Relaxed structures from a DFT study of an O vacancy holding one H in amorphous Ga2O3

They can include metastable forms and reference structures, such as a clean host or a free molecule. Learned potentials proposed many of the starting structures, and made any amorphous part.

A periodic cell (Ga72HO107, charge +1), relaxed in r2SCAN:
180
Lattice="12.8654 0 0 0 12.8654 0 0 0 12.8654" pbc="T T T"
O 7.726 4.735 0.037
O 2.255 9.627 0.047
Ga 10.606 6.129 0.13
O 5.008 11.229 0.106
O 12.75 12.029 0.064
Ga 5.953 4.307 0.329
O 6.388 6.992 0.292
Ga 6.838 11.164 0.443
O 3.354 0.946 0.472
O 1.854 6.227 0.523
O 12.244 9.219 0.551
Ga 7.045 1.332 0.692
Ga 2.266 8.038 0.925
Ga 1.876 1.963 1.026
Ga 7.946 6.499 1.029
O 9.85 10.068 1.093
Ga 11.435 11.136 1.113
Ga 5.298 8.099 1.239
O 2.577 3.762 1.251
Ga 4.317 12.446 1.319
O 8.382 2.342 1.456
O 12.829 4.107 1.487
Ga 11.399 1.418 1.759
O 5.864 0.528 1.913
O 10.928 6.157 1.918
O 10.581 12.656 1.889
O 0.375 1.381 2.046
O 3.692 7.652 1.985
O 5.466 4.107 2.127
Ga 1.466 5.237 2.133
O 5.995 9.517 2.101
O 7.634 11.42 2.147
Ga 12.305 8.833 2.374
O 1.189 8.262 2.53
Ga 8.556 9.859 2.476
O 8.319 5.576 2.59
O 8.353 8.047 2.556
O 10.668 2.811 2.719
Ga 11.586 4.568 2.819
O 12.271 10.681 2.776
O 3.761 11.54 2.799
Ga 3.804 3.632 2.909
O 5.865 6.733 3.024
O 2.708 2.092 3.056
Ga 6.736 4.884 3.337
O 3.01 5.33 3.313
Ga 9.895 6.743 3.414
Ga 6.75 12.721 3.439
Ga 8.936 2.44 3.454
O 0.265 5.534 3.529
Ga 9.836 12.293 3.572
Ga 1.071 1.683 3.74
Ga 4.13 6.901 3.677
O 11.184 8.221 3.694
O 8.468 0.621 3.755
Ga 5.319 9.893 3.753
O 7.371 3.242 3.983
O 9.475 10.537 3.964
Ga 7.301 7.392 4.142
Ga 2.03 8.887 4.067
O 10.545 5.122 4.247
Ga 2.753 11.946 4.215
O 3.865 8.842 4.288
O 1.184 0.021 4.423
Ga 12.75 11.478 4.413
O 11.32 12.832 4.545
O 1.582 10.531 4.626
O 6.053 11.375 4.561
O 4.513 3.606 4.688
O 5.772 0.923 4.763
O 12.763 2.514 4.876
O 9.044 7.454 4.942
O 6.464 8.821 4.913
O 6.873 5.732 5.045
Ga 10.449 9.355 5.044
Ga 6.063 2.629 5.185
Ga 0.532 6.234 5.22
O 9.861 2.575 5.319
O 1.646 7.685 5.399
O 4.06 6.522 5.545
Ga 11.314 1.478 5.606
Ga 3.503 4.784 5.708
O 11.951 10.347 5.721
O 3.593 12.153 5.846
Ga 10.359 4.324 5.867
O 1.608 4.773 5.87
Ga 5.439 12.433 6.03
O 11.944 6.522 6.278
Ga 0.596 3.364 6.396
Ga 7.356 4.996 6.64
O 6.644 3.299 6.736
Ga 3.188 7.791 6.659
Ga 6.391 8.854 6.713
O 9.665 9.14 6.672
O 9.173 5.338 6.816
Ga 9.22 7.25 6.851
O 11.758 3.752 7.006
Ga 2.555 11.374 7.168
O 8.929 11.871 7.162
O 11.621 0.796 7.332
O 1.44 2.01 7.258
O 2.922 9.561 7.268
O 3.874 4.335 7.447
O 6.346 0.087 7.496
O 7.488 7.606 7.483
O 6.003 10.449 7.503
Ga 12.54 10.389 7.479
O 4.936 8.099 7.719
O 0.845 11.809 7.65
Ga 12.015 7.1 7.989
O 2.339 6.9 8.13
Ga 10.164 12.759 8.051
O 4.597 1.903 8.154
O 0.151 8.721 8.21
Ga 7.454 11.56 8.21
Ga 2.936 2.582 8.257
O 6.548 5.269 8.261
Ga 5.676 3.563 8.47
O 10.287 7.571 8.496
Ga 9.771 9.382 8.522
Ga 0.291 0.921 8.602
O 11.044 10.851 8.633
O 3.688 11.746 8.583
Ga 4.406 9.902 8.686
Ga 6.057 6.929 8.766
Ga 11.539 3.889 8.875
Ga 3.277 5.421 8.88
O 12.345 5.608 9.098
Ga 5.976 0.882 9.168
Ga 1.761 8.36 9.219
O 8.213 9.989 9.241
O 6.996 2.444 9.293
O 9.825 3.936 9.316
O 2.126 4.007 9.251
O 9.653 0.9 9.47
O 2.046 1.238 9.594
O 12.63 2.574 9.589
Ga 8.769 2.564 9.685
H 4.831 3.934 9.783
O 4.471 6.41 9.86
O 3.087 9.321 9.95
O 7.306 12.495 9.863
Ga 3.183 12.695 10.047
O 12.481 12.779 10.109
O 5.36 10.239 10.323
O 6.662 7.629 10.39
Ga 6.983 9.453 10.522
Ga 11.431 11.126 10.48
O 4.714 0.706 10.627
Ga 1.399 2.864 10.618
O 0.952 7.595 10.708
Ga 0.137 5.967 10.764
O 0.137 10.163 10.853
O 10.572 9.353 11.025
Ga 8.704 0.164 11.079
O 8.642 2.102 11.516
Ga 5.259 6.917 11.512
O 2.729 11.637 11.45
O 3.058 3.172 11.58
O 0.667 4.443 11.606
Ga 12.3 8.593 11.623
O 10.373 12.194 11.601
Ga 3.905 10.027 11.651
Ga 12.076 0.585 11.791
O 11.785 6.811 11.849
Ga 4.301 1.88 11.948
O 0.752 1.953 12.249
O 7.661 9.822 12.223
Ga 1.194 10.928 12.165
O 4.61 5.308 12.387
O 4.431 8.354 12.372
Ga 9.394 9.143 12.43
O 10.559 4.336 12.575
Ga 2.851 4.771 12.562
O 7.574 12.735 12.589
O 5.852 2.51 12.681
Ga 12.283 3.458 12.707
O 11.19 1.868 12.832
Ga 8.998 3.327 12.838
O 9.215 7.312 12.799

A periodic cell (Ga72HO107, charge +1), relaxed in HSE06:
180
Lattice="12.8654 0 0 0 12.8654 0 0 0 12.8654" pbc="T T T"
O 2.247 9.606 0.038
O 7.724 4.757 0.073
Ga 10.586 6.127 0.14
O 5.012 11.239 0.098
O 12.746 12.015 0.053
O 6.388 7.023 0.304
Ga 5.967 4.305 0.355
Ga 6.838 11.179 0.423
O 3.358 0.965 0.461
O 1.86 6.214 0.526
O 12.256 9.217 0.576
Ga 7.041 1.335 0.688
Ga 2.254 8.034 0.941
Ga 1.873 1.971 1.007
Ga 7.934 6.554 1.071
O 9.862 10.081 1.092
Ga 11.459 11.126 1.131
Ga 5.276 8.126 1.223
O 2.578 3.76 1.261
Ga 4.312 12.455 1.305
O 8.374 2.346 1.449
O 12.826 4.099 1.482
Ga 11.412 1.423 1.747
O 5.87 0.518 1.903
O 10.915 6.141 1.925
O 10.617 12.655 1.899
O 0.384 1.391 2.038
O 3.691 7.627 1.969
O 5.467 4.1 2.145
Ga 1.467 5.221 2.132
O 5.962 9.521 2.108
O 7.622 11.405 2.132
Ga 12.312 8.828 2.391
O 1.194 8.266 2.549
Ga 8.572 9.869 2.465
O 8.309 5.607 2.616
O 8.328 8.069 2.555
O 10.668 2.801 2.714
Ga 11.591 4.561 2.813
O 12.276 10.67 2.796
O 3.711 11.579 2.769
Ga 3.804 3.628 2.924
O 5.864 6.721 3.036
O 2.708 2.102 3.066
Ga 6.734 4.886 3.35
O 3.011 5.325 3.308
Ga 8.938 2.428 3.443
Ga 9.9 6.713 3.43
Ga 6.754 12.706 3.423
O 0.271 5.529 3.523
Ga 9.855 12.3 3.57
O 8.473 0.61 3.73
Ga 1.077 1.675 3.733
Ga 4.13 6.892 3.67
O 11.165 8.221 3.687
Ga 5.34 9.862 3.774
O 9.484 10.548 3.948
O 7.388 3.247 3.984
Ga 7.299 7.38 4.142
Ga 2.038 8.887 4.087
Ga 2.75 11.95 4.211
O 10.563 5.101 4.251
O 3.869 8.826 4.262
O 1.178 0.013 4.409
Ga 12.757 11.469 4.429
O 6.028 11.378 4.549
O 1.592 10.531 4.634
O 11.321 12.812 4.571
O 4.516 3.603 4.696
O 5.804 0.928 4.753
O 12.776 2.492 4.883
O 9.032 7.41 4.931
O 6.47 8.808 4.931
Ga 10.459 9.372 5.025
O 6.856 5.723 5.057
Ga 6.074 2.636 5.175
Ga 0.55 6.225 5.214
O 9.872 2.557 5.315
O 1.657 7.679 5.409
O 4.046 6.519 5.539
Ga 11.326 1.468 5.608
Ga 3.51 4.781 5.715
O 11.96 10.326 5.73
O 3.591 12.17 5.839
Ga 10.355 4.303 5.864
O 1.615 4.758 5.856
Ga 5.432 12.455 6.01
O 11.97 6.528 6.268
Ga 0.598 3.36 6.393
Ga 7.357 4.991 6.644
O 9.591 9.156 6.602
O 6.646 3.296 6.731
Ga 3.196 7.778 6.676
Ga 6.397 8.835 6.73
O 9.173 5.328 6.803
Ga 9.213 7.244 6.832
O 11.763 3.756 7
O 2.984 9.567 7.236
Ga 2.573 11.368 7.163
O 8.937 11.845 7.217
O 11.62 0.798 7.339
O 1.437 2.019 7.275
O 6.324 0.066 7.495
O 3.872 4.335 7.45
O 7.496 7.591 7.492
O 6.016 10.421 7.529
Ga 12.563 10.378 7.486
O 0.862 11.789 7.628
O 4.95 8.073 7.729
Ga 12.02 7.114 7.97
Ga 10.165 12.775 8.065
O 4.591 1.906 8.151
O 2.363 6.895 8.154
O 0.182 8.712 8.205
Ga 7.434 11.558 8.226
Ga 2.932 2.579 8.275
O 6.547 5.259 8.261
O 10.298 7.633 8.427
Ga 9.737 9.439 8.424
Ga 5.671 3.559 8.458
Ga 0.284 0.947 8.615
O 11.057 10.835 8.625
O 3.682 11.74 8.592
Ga 4.41 9.896 8.679
Ga 6.067 6.915 8.779
Ga 11.536 3.902 8.865
Ga 3.301 5.409 8.897
O 12.316 5.63 9.094
Ga 5.968 0.89 9.161
Ga 1.76 8.333 9.248
O 8.217 9.993 9.249
O 6.986 2.45 9.288
O 9.827 3.939 9.312
O 2.137 4.007 9.263
O 9.628 0.923 9.459
O 2.043 1.245 9.605
O 12.629 2.588 9.576
Ga 8.756 2.585 9.685
H 4.804 3.932 9.768
O 4.49 6.397 9.879
O 3.082 9.32 9.936
O 7.294 12.511 9.862
Ga 3.178 12.698 10.05
O 12.473 12.781 10.097
O 5.362 10.214 10.318
O 6.677 7.621 10.395
Ga 6.99 9.442 10.52
Ga 11.423 11.109 10.478
O 4.697 0.732 10.618
Ga 1.387 2.884 10.628
O 0.929 7.586 10.722
Ga 0.093 5.972 10.767
O 0.133 10.161 10.861
Ga 8.699 0.184 11.069
O 10.587 9.365 11.068
O 2.731 11.625 11.446
O 8.636 2.124 11.512
Ga 5.282 6.92 11.522
O 3.047 3.203 11.598
O 0.596 4.435 11.581
Ga 12.293 8.599 11.647
Ga 3.906 10.022 11.634
O 10.37 12.213 11.565
Ga 12.066 0.571 11.783
Ga 4.296 1.904 11.941
O 11.765 6.82 11.868
O 0.754 1.957 12.245
O 7.666 9.833 12.217
Ga 1.198 10.918 12.161
O 4.642 5.31 12.403
O 4.437 8.36 12.358
Ga 9.392 9.151 12.44
O 10.542 4.336 12.592
Ga 2.897 4.785 12.599
O 7.58 12.748 12.583
O 5.848 2.517 12.687
Ga 12.266 3.46 12.702
O 11.201 1.861 12.823
Ga 8.976 3.346 12.839
O 9.211 7.326 12.826
